Relaxed structures from a DFT study of these cases:
- MoCl5 adsorbed on a full inhibitor layer of ethanol (bound by EtOH + OH* → C2H5O* + H2O; 4.1 per nm²) on amorphous TiO2 with 4.1 OH per nm²
- the reaction [C2H5O]* + MoCl5 → Cl* + [C2H5O]MoCl4 at a full inhibitor layer of ethanol (bound by EtOH + OH* → C2H5O* + H2O; 4.1 per nm²) on amorphous TiO2 with 4.1 OH per nm²
- the reaction MoCl5 → MoCl4* + Cl* at a full inhibitor layer of ethanol (bound by EtOH + OH* → C2H5O* + H2O; 4.1 per nm²) on amorphous TiO2 with 4.1 OH per nm²
- MoCl5 adsorbed on a full inhibitor layer of ethanol (bound by EtOH + OH* → C2H5O* + H2O; 4.1 per nm²), less one molecule per cell, on amorphous TiO2 with 4.1 OH per nm²
- the reaction MoCl5 → MoCl4* + Cl* at a full inhibitor layer of ethanol (bound by EtOH + OH* → C2H5O* + H2O; 4.1 per nm²), less one molecule per cell, on amorphous TiO2 with 4.1 OH per nm²
- the reaction [C2H5O]* + MoCl5 → Cl* + [C2H5O]MoCl4 at a full inhibitor layer of ethanol (bound by EtOH + OH* → C2H5O* + H2O; 4.1 per nm²), less one molecule per cell, on amorphous TiO2 with 4.1 OH per nm²
- the reaction O-H* + MoCl5 → O-MoCl4* + HCl at a full inhibitor layer of ethanol (bound by EtOH + OH* → C2H5O* + H2O; 4.1 per nm²), less one molecule per cell, on amorphous TiO2 with 4.1 OH per nm²

They can include metastable forms and reference structures, such as a clean host or a free molecule. Learned potentials proposed many of the starting structures, and made any amorphous part.

A slab (C12Cl5H30MoO75Ti36, net moment 1 μB), relaxed in r2SCAN+rVV10 with the first 47 atoms held:
159
Lattice="13 0 0 -6.5 11.2583 0 0 0 27.5" pbc="T T F"
O 7.145 3.862 6
O -3.152 5.491 6.403
O 4.19 3.112 6.476
O 3.922 0.177 6.751
Ti 8.773 4.061 6.781
O -2.293 8.465 6.923
O 9.6 2.466 7.042
Ti 5.65 3.967 7.069
Ti -2.344 6.75 7.476
Ti 3.905 1.723 7.724
O 5.365 5.664 7.66
Ti -2.189 10.043 7.885
O -0.652 6.258 7.987
Ti 9.406 1.253 8.396
O 8.118 4.448 8.43
O 4.618 8.38 8.356
O 4.009 11.092 8.418
O 5.609 2.754 8.466
O 7.615 0.843 8.588
O 2.293 1.978 8.579
O -0.467 9.516 8.633
O -3.709 9.711 8.83
Ti 5.281 6.845 9.042
O 4.681 0.531 9.054
O -3.212 6.684 9.059
O 7.301 7.459 9.077
O 1.489 4.777 9.332
O 6.505 10.214 9.357
Ti 4.756 9.804 9.48
Ti 6.247 1.338 9.596
Ti 8.244 5.801 9.605
Ti 0.101 5.889 9.558
Ti -5.105 9.102 9.731
O 9.809 2.031 9.945
O 3.756 6.204 9.909
Ti 1.299 1.832 10.098
Ti 0.307 9.35 10.187
O 2.165 9.78 10.227
O -0.526 1.768 10.281
O 6.402 5.481 10.282
O 0.693 7.411 10.531
Ti 2.87 4.807 10.566
O -1.097 5.112 10.661
O 4.293 3.589 10.766
O 5.373 8.192 10.752
O -0.17 11.157 10.923
O 1.778 0.325 10.963
O 6.804 2.593 11.079
Ti 10.991 1.406 11.19
O 8.906 5.031 11.152
O 1.796 3.083 11.331
O -1.359 8.972 11.323
O 4.391 10.726 11.255
Ti 5.804 4.26 11.441
O -4.421 8.741 11.437
Ti -2.444 4.918 11.818
Ti 2.678 10.084 11.944
O 1.989 5.458 12.128
O 8.804 0.695 12.198
O 10.702 3.041 12.152
O 4.702 5.632 12.349
Ti -2.856 8.597 12.282
Ti 1.477 7.277 12.385
Ti 5.057 7.563 12.383
O 3.142 8.18 12.415
O 0.945 9.393 12.422
O -2.455 6.761 12.496
Ti 2.222 0.154 12.731
Ti 7.493 1.828 12.666
Ti -0.701 10.444 12.673
O -2.673 10.546 12.779
O 6.833 7.026 12.96
O 11.954 1.2 13.077
Ti 1.892 3.507 13.195
O 6.187 0.834 13.361
O 6.292 3.948 13.365
O 5.556 9.072 13.415
O 2.316 1.736 13.526
O -5.478 10.407 13.656
O -2.184 4.75 13.778
Ti -1.433 2.979 13.874
O 0.573 7.062 13.854
O 0.289 3.572 13.991
Ti 7.355 8.388 13.956
Ti 5.527 10.869 13.993
O 8.38 2.661 14.112
O -3.707 8.193 14.058
Ti 4.78 5.049 14.167
O -0.978 9.308 14.183
O 3.585 10.593 14.16
O 3.254 4.13 14.263
Ti -2.92 6.428 14.33
O 4.462 6.852 14.555
O 8.562 5.641 14.91
Ti 7.459 4.22 15.016
Ti -0.096 8.25 15.291
O 10.783 2.431 15.397
H 5.102 0.525 15.503
O 12.531 0.006 15.644
O 7.878 0.378 15.564
O -1.601 6.726 15.6
O 6.771 8.017 15.64
O 1.581 8.92 15.636
O 5.933 4.949 15.67
Ti 9.05 1.92 15.782
Ti 2.895 10.119 15.763
H 1.654 1.693 15.884
H 5.75 2.109 15.943
H -5.129 10.502 16.127
H 0.276 4.921 16.181
Ti 5.103 7.476 16.156
C 5.617 1.079 16.284
O 4.242 9.007 16.433
O 8.177 3.286 16.508
C -5.881 11.182 16.547
H -2.22 5.023 16.602
H -2.434 10.015 16.556
C 6.927 0.429 16.664
C 1.222 1.289 16.8
C -1.561 5.881 16.777
O -0.823 8.795 16.896
O 9.774 0.41 16.986
C -0.145 5.442 17.042
H 0.263 10.66 16.998
Cl 3.158 6.071 17.106
H -2.833 8.395 17.105
H 4.982 1.124 17.172
H 0.473 1.99 17.171
C -2.118 9.219 17.245
H 0.481 6.304 17.286
H 7.628 6.335 17.276
H 7.381 0.97 17.506
H 2.015 1.207 17.548
H 6.745 10.727 17.47
H -1.959 6.463 17.612
H 11.482 1.265 17.736
H -0.111 4.778 17.908
O 5.769 6.827 18.003
C 10.715 0.554 18.054
H 7.778 8.662 18.068
C 7.183 6.604 18.235
H 4.687 10.84 18.217
C -2.146 9.705 18.68
Cl 5.146 4.019 18.751
C 7.813 7.854 18.8
H -1.439 10.524 18.823
H 7.278 5.757 18.914
H -3.143 10.061 18.947
H -4.141 7.65 19.04
H 9.518 1.991 19.136
Mo 4.318 6.114 19.235
C 10.005 1.027 19.303
H -1.869 8.901 19.366
Cl 3.471 8.244 19.505
H 9.249 0.304 19.614
H 7.31 8.168 19.714
H 10.721 1.145 20.119
Cl 2.508 5.136 20.266
Cl 5.565 6.345 21.138

A slab (C12Cl5H30MoO75Ti36, net moment 1 μB), relaxed in r2SCAN+rVV10 with the first 47 atoms held:
159
Lattice="13 0 0 -6.5 11.2583 0 0 0 27.5" pbc="T T F"
O 7.145 3.862 6
O -3.152 5.491 6.403
O 4.19 3.112 6.476
O 3.922 0.177 6.751
Ti 8.773 4.061 6.781
O -2.293 8.465 6.923
O 9.6 2.466 7.042
Ti 5.65 3.967 7.069
Ti -2.344 6.75 7.476
Ti 3.905 1.723 7.724
O 5.365 5.664 7.66
Ti -2.189 10.043 7.885
O -0.652 6.258 7.987
Ti 9.406 1.253 8.396
O 8.118 4.448 8.43
O 4.618 8.38 8.356
O 4.009 11.092 8.418
O 5.609 2.754 8.466
O 7.615 0.843 8.588
O 2.293 1.978 8.579
O -0.467 9.516 8.633
O -3.709 9.711 8.83
Ti 5.281 6.845 9.042
O 4.681 0.531 9.054
O -3.212 6.684 9.059
O 7.301 7.459 9.077
O 1.489 4.777 9.332
O 6.505 10.214 9.357
Ti 4.756 9.804 9.48
Ti 6.247 1.338 9.596
Ti 8.244 5.801 9.605
Ti 0.101 5.889 9.558
Ti -5.105 9.102 9.731
O 9.809 2.031 9.945
O 3.756 6.204 9.909
Ti 1.299 1.832 10.098
Ti 0.307 9.35 10.187
O 2.165 9.78 10.227
O -0.526 1.768 10.281
O 6.402 5.481 10.282
O 0.693 7.411 10.531
Ti 2.87 4.807 10.566
O -1.097 5.112 10.661
O 4.293 3.589 10.766
O 5.373 8.192 10.752
O -0.17 11.157 10.923
O 1.778 0.325 10.963
O 6.798 2.586 11.1
Ti 10.993 1.407 11.188
O 8.902 5.034 11.154
O 1.799 3.079 11.334
O -1.37 8.979 11.302
O 4.386 10.728 11.256
Ti 5.799 4.265 11.447
O -4.414 8.737 11.433
Ti -2.448 4.921 11.817
Ti 2.675 10.085 11.944
O 10.704 3.043 12.143
O 1.989 5.457 12.123
O 8.794 0.696 12.208
O 4.691 5.638 12.349
Ti -2.852 8.601 12.288
Ti 1.482 7.274 12.385
Ti 5.056 7.567 12.384
O 3.139 8.185 12.412
O 0.938 9.392 12.422
O -2.449 6.765 12.495
Ti 2.216 0.162 12.733
Ti 7.486 1.822 12.687
Ti -0.712 10.44 12.652
O -2.678 10.558 12.772
O 6.824 7.024 12.969
O 11.969 1.207 13.064
Ti 1.888 3.507 13.199
O 6.164 0.818 13.369
O 6.266 3.963 13.376
O 5.554 9.076 13.411
O 2.297 1.737 13.547
O -5.479 10.403 13.647
O -2.21 4.745 13.777
Ti -1.433 2.982 13.862
O 0.608 7.034 13.869
O 0.283 3.591 13.986
Ti 7.347 8.388 13.966
Ti 5.528 10.875 13.982
O 8.37 2.715 14.096
O -3.721 8.196 14.055
O -1.032 9.211 14.115
Ti 4.767 5.065 14.173
O 3.599 10.606 14.157
O 3.247 4.135 14.268
Ti -2.924 6.433 14.325
O 4.443 6.871 14.554
O 8.541 5.679 14.901
Ti 7.449 4.256 15.013
Ti -0.109 8.23 15.264
H 5.583 1.978 15.423
O 10.793 2.406 15.376
O 7.89 0.45 15.456
O 12.539 0.009 15.633
O -1.6 6.704 15.594
O 1.55 8.984 15.578
O 5.922 4.978 15.678
O 6.747 8.037 15.651
H -0.413 10.806 15.655
Ti 9.046 1.962 15.777
Ti 2.873 10.155 15.752
H 1.407 1.934 16.003
H -5.029 10.71 16.023
C 6.667 0.28 16.206
H 0.213 4.86 16.244
Ti 5.072 7.506 16.155
C 5.817 1.519 16.387
O 4.209 9.038 16.432
O 8.227 3.352 16.501
H -2.382 10.051 16.454
C -5.853 11.244 16.514
H -2.286 5.047 16.626
H 4.863 1.208 16.822
C -1.602 5.888 16.791
C 1.066 1.392 16.886
O -0.833 8.772 16.872
O 9.652 0.446 17.029
H -2.865 8.462 17.027
H 6.255 2.254 17.058
C -0.205 5.412 17.087
Cl 3.12 6.092 17.091
C -2.117 9.257 17.171
H 0.419 11.098 17.178
H 0.237 1.943 17.334
H 0.443 6.259 17.321
H 7.555 6.319 17.33
H -6.144 10.661 17.395
H 1.886 1.357 17.607
H -1.993 6.503 17.606
H 11.584 0.428 17.739
H -0.204 4.765 17.968
O 5.703 6.882 18.026
H 7.751 8.678 18.016
C 10.575 0.567 18.121
H 10.694 2.724 18.098
C 7.113 6.644 18.274
C -2.172 9.783 18.592
H -1.448 10.586 18.734
C 10.43 1.917 18.787
C 7.769 7.904 18.783
H -3.167 10.173 18.817
H 3.858 11.017 18.823
Cl 5.081 4.096 18.854
H 7.19 5.828 18.993
H -4.19 7.688 19.031
H 9.408 2.076 19.137
Mo 4.229 6.198 19.248
H -1.94 8.991 19.307
Cl 3.331 8.311 19.463
H 11.1 1.981 19.646
H 7.273 8.269 19.683
Cl 2.401 5.218 20.247
Cl 5.441 6.498 21.162

A slab (C12Cl5H30MoO75Ti36, net moment 1 μB), relaxed in r2SCAN+rVV10 with the first 47 atoms held:
159
Lattice="13 0 0 -6.5 11.2583 0 0 0 27.5" pbc="T T F"
O 7.145 3.862 6
O -3.152 5.491 6.403
O 4.19 3.112 6.476
O 3.922 0.177 6.751
Ti 8.773 4.061 6.781
O -2.293 8.465 6.923
O 9.6 2.466 7.042
Ti 5.65 3.967 7.069
Ti -2.344 6.75 7.476
Ti 3.905 1.723 7.724
O 5.365 5.664 7.66
Ti -2.189 10.043 7.885
O -0.652 6.258 7.987
Ti 9.406 1.253 8.396
O 8.118 4.448 8.43
O 4.618 8.38 8.356
O 4.009 11.092 8.418
O 5.609 2.754 8.466
O 7.615 0.843 8.588
O 2.293 1.978 8.579
O -0.467 9.516 8.633
O -3.709 9.711 8.83
Ti 5.281 6.845 9.042
O 4.681 0.531 9.054
O -3.212 6.684 9.059
O 7.301 7.459 9.077
O 1.489 4.777 9.332
O 6.505 10.214 9.357
Ti 4.756 9.804 9.48
Ti 6.247 1.338 9.596
Ti 8.244 5.801 9.605
Ti 0.101 5.889 9.558
Ti -5.105 9.102 9.731
O 9.809 2.031 9.945
O 3.756 6.204 9.909
Ti 1.299 1.832 10.098
Ti 0.307 9.35 10.187
O 2.165 9.78 10.227
O -0.526 1.768 10.281
O 6.402 5.481 10.282
O 0.693 7.411 10.531
Ti 2.87 4.807 10.566
O -1.097 5.112 10.661
O 4.293 3.589 10.766
O 5.373 8.192 10.752
O -0.17 11.157 10.923
O 1.778 0.325 10.963
O 6.8 2.601 11.078
Ti 10.992 1.409 11.189
O 8.908 5.04 11.155
O 1.797 3.083 11.332
O -1.35 8.966 11.346
O 4.391 10.728 11.252
Ti 5.798 4.266 11.445
O -4.437 8.733 11.436
Ti -2.443 4.92 11.821
Ti 2.677 10.094 11.942
O 1.989 5.464 12.12
O 8.796 0.692 12.188
O 10.688 3.043 12.155
Ti -2.869 8.587 12.273
O 4.691 5.638 12.353
Ti 1.494 7.277 12.367
Ti 5.062 7.565 12.381
O 3.143 8.172 12.405
O 0.951 9.375 12.423
O -2.447 6.761 12.5
Ti 2.238 0.155 12.729
Ti 7.474 1.815 12.656
Ti -0.697 10.408 12.716
O -2.672 10.519 12.793
O 6.828 7.02 12.959
O 11.979 1.215 13.054
Ti 1.898 3.498 13.198
O 6.167 0.829 13.351
O 6.27 3.953 13.367
O 5.562 9.079 13.401
O 2.341 1.734 13.529
O -5.468 10.413 13.648
O -2.167 4.76 13.783
Ti -1.432 2.981 13.867
O 0.602 7.01 13.862
Ti 7.355 8.392 13.943
O 0.297 3.562 13.984
O -3.709 8.192 14.043
Ti 5.552 10.886 13.97
O 8.357 2.665 14.095
O 3.616 10.633 14.121
Ti 4.769 5.06 14.174
O 3.243 4.146 14.274
Ti -2.925 6.43 14.332
O -0.936 9.343 14.268
O 4.453 6.864 14.574
O 8.545 5.636 14.88
Ti 7.44 4.22 15.003
Ti -0.001 8.17 15.253
H 5.096 0.879 15.397
O 10.772 2.428 15.375
O 1.665 8.942 15.425
O 7.863 0.382 15.532
O 12.531 0.037 15.624
O -1.638 6.784 15.619
O 6.77 8.037 15.624
O 5.922 4.95 15.673
Ti 2.919 10.15 15.714
Ti 9.033 1.928 15.762
H 1.615 1.769 15.913
H -0.23 4.544 16.137
H -5.12 10.574 16.127
Ti 5.103 7.509 16.159
C 5.618 1.17 16.305
H 5.852 2.236 16.266
O 4.257 9.046 16.426
O 8.167 3.284 16.5
C -5.894 11.23 16.543
C 6.839 0.313 16.559
H 0.033 10.528 16.628
H -2.572 5.304 16.73
C 1.17 1.351 16.816
C -1.703 5.969 16.819
O 9.74 0.44 16.976
C -0.438 5.171 17.004
O -0.24 8.358 17.075
H 4.942 1.038 17.155
H 0.393 2.031 17.166
H 0.417 5.826 17.169
Cl 3.171 6.161 17.2
H 7.661 6.329 17.167
H 7.296 0.583 17.521
H 6.73 10.759 17.456
H 1.943 1.288 17.584
H -1.87 6.657 17.65
H 11.419 1.335 17.75
H -0.539 4.53 17.883
H 7.863 8.681 17.891
C 10.673 0.593 18.05
O 5.855 6.861 17.991
H 1.429 9.161 17.963
C 7.282 6.629 18.144
C 0.55 8.543 18.217
H 4.676 10.893 18.195
H 0.95 7.579 18.557
C 7.962 7.887 18.63
Cl 5.158 4.08 18.814
H 7.406 5.799 18.839
H -3.974 7.683 18.773
H -0.63 10.17 19.013
H 9.423 1.966 19.155
C 9.942 1.016 19.304
Mo 4.44 6.222 19.279
C -0.246 9.198 19.328
H 9.208 0.261 19.593
H 7.544 8.215 19.582
Cl 3.762 8.409 19.626
H -1.093 8.572 19.614
H 10.647 1.137 20.128
H 0.387 9.34 20.206
Cl 2.605 5.444 20.407
Cl 5.859 6.335 21.075

A slab (C12H30O75Ti36), relaxed in r2SCAN+rVV10 with the first 47 atoms held:
153
Lattice="13 0 0 -6.5 11.2583 0 0 0 27.5" pbc="T T F"
O 7.145 3.862 6
O -3.152 5.491 6.403
O 4.19 3.112 6.476
O 3.922 0.177 6.751
Ti 8.773 4.061 6.781
O -2.293 8.465 6.923
O 9.6 2.466 7.042
Ti 5.65 3.967 7.069
Ti -2.344 6.75 7.476
Ti 3.905 1.723 7.724
O 5.365 5.664 7.66
Ti -2.189 10.043 7.885
O -0.652 6.258 7.987
Ti 9.406 1.253 8.396
O 8.118 4.448 8.43
O 4.618 8.38 8.356
O 4.009 11.092 8.418
O 5.609 2.754 8.466
O 7.615 0.843 8.588
O 2.293 1.978 8.579
O -0.467 9.516 8.633
O -3.709 9.711 8.83
Ti 5.281 6.845 9.042
O 4.681 0.531 9.054
O -3.212 6.684 9.059
O 7.301 7.459 9.077
O 1.489 4.777 9.332
O 6.505 10.214 9.357
Ti 4.756 9.804 9.48
Ti 6.247 1.338 9.596
Ti 8.244 5.801 9.605
Ti 0.101 5.889 9.558
Ti -5.105 9.102 9.731
O 9.809 2.031 9.945
O 3.756 6.204 9.909
Ti 1.299 1.832 10.098
Ti 0.307 9.35 10.187
O 2.165 9.78 10.227
O -0.526 1.768 10.281
O 6.402 5.481 10.282
O 0.693 7.411 10.531
Ti 2.87 4.807 10.566
O -1.097 5.112 10.661
O 4.293 3.589 10.766
O 5.373 8.192 10.752
O -0.17 11.157 10.923
O 1.778 0.325 10.963
O 6.797 2.6 11.053
Ti 10.992 1.406 11.188
O 8.907 5.035 11.152
O 1.8 3.081 11.33
O -1.348 8.967 11.346
O 4.397 10.719 11.264
Ti 5.802 4.268 11.445
O -4.429 8.728 11.428
Ti -2.445 4.919 11.821
Ti 2.669 10.104 11.943
O 10.692 3.043 12.148
O 1.999 5.463 12.124
O 8.783 0.695 12.164
Ti -2.867 8.582 12.273
O 4.706 5.643 12.397
Ti 1.496 7.273 12.362
Ti 5.064 7.56 12.38
O 3.145 8.164 12.423
O 0.95 9.374 12.424
O -2.454 6.756 12.502
Ti 7.459 1.824 12.64
Ti 2.223 0.138 12.723
Ti -0.701 10.411 12.713
O -2.678 10.521 12.788
O 11.974 1.211 13.049
O 6.821 7.033 12.98
Ti 1.897 3.485 13.194
O 6.337 3.935 13.312
O 6.164 0.833 13.351
O 2.304 1.712 13.532
O 5.499 9.027 13.511
O -5.509 10.383 13.601
O -2.19 4.751 13.788
O 0.576 6.994 13.842
Ti -1.431 2.977 13.861
O 0.293 3.573 13.972
O -3.707 8.199 14.041
Ti 7.356 8.396 13.978
Ti 5.524 10.877 13.969
O 8.388 2.621 14.086
O 3.591 10.674 14.127
Ti 4.774 5.022 14.222
O 3.248 4.1 14.274
Ti -2.947 6.426 14.335
O -0.948 9.341 14.26
O 4.413 6.736 14.77
O 8.515 5.655 14.879
Ti 7.48 4.17 14.963
Ti -0.007 8.159 15.227
H 5.104 0.921 15.424
O 10.807 2.419 15.381
O 1.646 8.927 15.385
O 12.545 0.034 15.607
O 7.837 0.381 15.575
O -1.647 6.778 15.615
O 5.92 4.669 15.673
O 6.855 8.093 15.688
Ti 2.873 10.168 15.714
Ti 9.062 1.911 15.756
H 1.59 1.803 15.887
H -0.186 4.553 16.06
H -5.085 10.6 16.075
Ti 5.148 7.659 16.189
C 5.608 1.174 16.354
H 5.86 2.235 16.352
O 8.23 3.27 16.495
O 4.171 9.155 16.505
C -5.866 11.235 16.508
C 6.815 0.293 16.594
H -0.008 10.51 16.632
H -2.528 5.249 16.701
C 1.176 1.361 16.793
C -1.676 5.935 16.793
C -0.39 5.159 16.941
O 9.728 0.463 16.998
H 0.457 5.829 17.101
O -0.203 8.307 17.073
H 4.91 1.013 17.181
H 0.398 2.022 17.177
H 6.781 10.741 17.42
H 1.973 1.295 17.537
H 7.795 6.084 17.487
H 7.271 0.532 17.565
H -1.851 6.596 17.644
H 11.473 1.311 17.667
O 5.196 6.755 17.723
H -0.466 4.497 17.807
H 1.444 9.214 17.909
C 10.701 0.626 18.028
H 5.727 4.817 18.081
C 0.635 8.508 18.171
H 4.662 10.911 18.21
H 1.134 7.568 18.447
C 5.911 5.812 18.495
C 7.395 6.116 18.502
H 7.585 7.108 18.916
H 9.562 2.129 19.081
H 7.927 5.375 19.104
H -0.625 9.997 19.091
C 10.035 1.163 19.277
C -0.152 9.048 19.35
H 5.504 5.847 19.513
H 9.27 0.472 19.634
H -0.937 8.347 19.64
H 10.774 1.299 20.07
H 0.505 9.208 20.208

A slab (C12H30O75Ti36), relaxed in r2SCAN+rVV10 with the first 47 atoms held:
153
Lattice="13 0 0 -6.5 11.2583 0 0 0 27.5" pbc="T T F"
O 7.145 3.862 6
O -3.152 5.491 6.403
O 4.19 3.112 6.476
O 3.922 0.177 6.751
Ti 8.773 4.061 6.781
O -2.293 8.465 6.923
O 9.6 2.466 7.042
Ti 5.65 3.967 7.069
Ti -2.344 6.75 7.476
Ti 3.905 1.723 7.724
O 5.365 5.664 7.66
Ti -2.189 10.043 7.885
O -0.652 6.258 7.987
Ti 9.406 1.253 8.396
O 8.118 4.448 8.43
O 4.618 8.38 8.356
O 4.009 11.092 8.418
O 5.609 2.754 8.466
O 7.615 0.843 8.588
O 2.293 1.978 8.579
O -0.467 9.516 8.633
O -3.709 9.711 8.83
Ti 5.281 6.845 9.042
O 4.681 0.531 9.054
O -3.212 6.684 9.059
O 7.301 7.459 9.077
O 1.489 4.777 9.332
O 6.505 10.214 9.357
Ti 4.756 9.804 9.48
Ti 6.247 1.338 9.596
Ti 8.244 5.801 9.605
Ti 0.101 5.889 9.558
Ti -5.105 9.102 9.731
O 9.809 2.031 9.945
O 3.756 6.204 9.909
Ti 1.299 1.832 10.098
Ti 0.307 9.35 10.187
O 2.165 9.78 10.227
O -0.526 1.768 10.281
O 6.402 5.481 10.282
O 0.693 7.411 10.531
Ti 2.87 4.807 10.566
O -1.097 5.112 10.661
O 4.293 3.589 10.766
O 5.373 8.192 10.752
O -0.17 11.157 10.923
O 1.778 0.325 10.963
O 6.791 2.591 11.07
O 8.9 5.028 11.15
Ti 10.993 1.402 11.186
O 1.806 3.074 11.333
O -1.36 8.975 11.32
O 4.396 10.715 11.271
Ti 5.801 4.268 11.447
O -4.413 8.724 11.423
Ti -2.45 4.914 11.813
Ti 2.665 10.1 11.949
O 10.697 3.037 12.137
O 1.999 5.456 12.126
O 8.768 0.701 12.169
Ti -2.857 8.584 12.281
O 4.703 5.643 12.396
Ti 1.484 7.269 12.379
Ti 5.055 7.558 12.38
O 3.14 8.172 12.428
O 0.939 9.387 12.424
O -2.457 6.753 12.49
Ti 2.207 0.137 12.723
Ti 7.458 1.829 12.664
Ti -0.712 10.43 12.67
O -2.685 10.54 12.78
O 11.976 1.207 13.043
O 6.813 7.03 12.985
Ti 1.899 3.48 13.194
O 6.325 3.938 13.323
O 6.151 0.825 13.367
O 2.27 1.704 13.552
O 5.481 9.001 13.553
O -5.529 10.365 13.576
Ti -1.425 2.973 13.849
O -2.212 4.735 13.774
O 0.569 7.016 13.846
O 0.291 3.59 13.966
O -3.704 8.195 14.048
Ti 7.357 8.385 13.994
Ti 5.505 10.862 13.954
O 8.395 2.659 14.085
O 3.571 10.666 14.103
Ti 4.777 5.015 14.219
O -1.011 9.254 14.171
O 3.256 4.082 14.279
Ti -2.942 6.419 14.323
O 4.377 6.735 14.764
O 8.519 5.676 14.884
Ti 7.485 4.196 14.984
Ti -0.084 8.2 15.254
O 10.831 2.408 15.376
O 1.593 8.935 15.447
O 7.851 0.432 15.491
H 5.473 1.82 15.491
O 12.543 0.026 15.587
O -1.608 6.689 15.585
O 5.916 4.688 15.678
O 6.869 8.092 15.706
Ti 2.829 10.179 15.691
Ti 9.082 1.937 15.756
H 0.337 4.873 15.927
H -0.376 10.708 15.907
H -4.99 10.825 15.888
H 1.288 2.037 16.039
Ti 5.122 7.691 16.137
C 6.7 0.262 16.341
C 0.672 0.013 16.435
H -2.72 10.028 16.427
C 5.795 1.468 16.472
O 8.288 3.313 16.494
H -2.11 4.921 16.534
O 4.157 9.193 16.46
C -1.458 5.785 16.702
C -0.018 5.347 16.841
C 1.019 1.413 16.892
H -3.335 8.443 16.891
O 9.659 0.462 17.004
H 4.895 1.15 17.007
H 6.242 2.288 17.03
O -0.554 8.578 16.986
H 0.627 6.196 17.087
C -2.847 9.343 17.268
H -6.048 10.608 17.28
H 0.548 11.191 17.33
H 0.178 1.874 17.411
H 3.637 5.223 17.471
H 1.874 1.375 17.572
H -1.806 6.31 17.594
O 5.008 6.744 17.646
H 0.067 4.629 17.66
H 11.502 -0.001 17.781
C -1.503 9.036 17.905
H -3.512 9.806 18.002
C 10.6 0.534 18.074
H 10.859 1.587 18.232
C 4.087 5.859 18.244
H 2.473 7.292 18.325
H -1.107 9.945 18.383
H -1.62 8.293 18.707
H 4.645 5.204 18.921
C 3.017 6.625 18.998
H 3.265 10.133 19.146
C 3.496 11.186 19.32
H 2.304 5.934 19.451
H 9.078 0.447 19.601
H 3.465 7.229 19.789
H 4.199 11.249 20.153
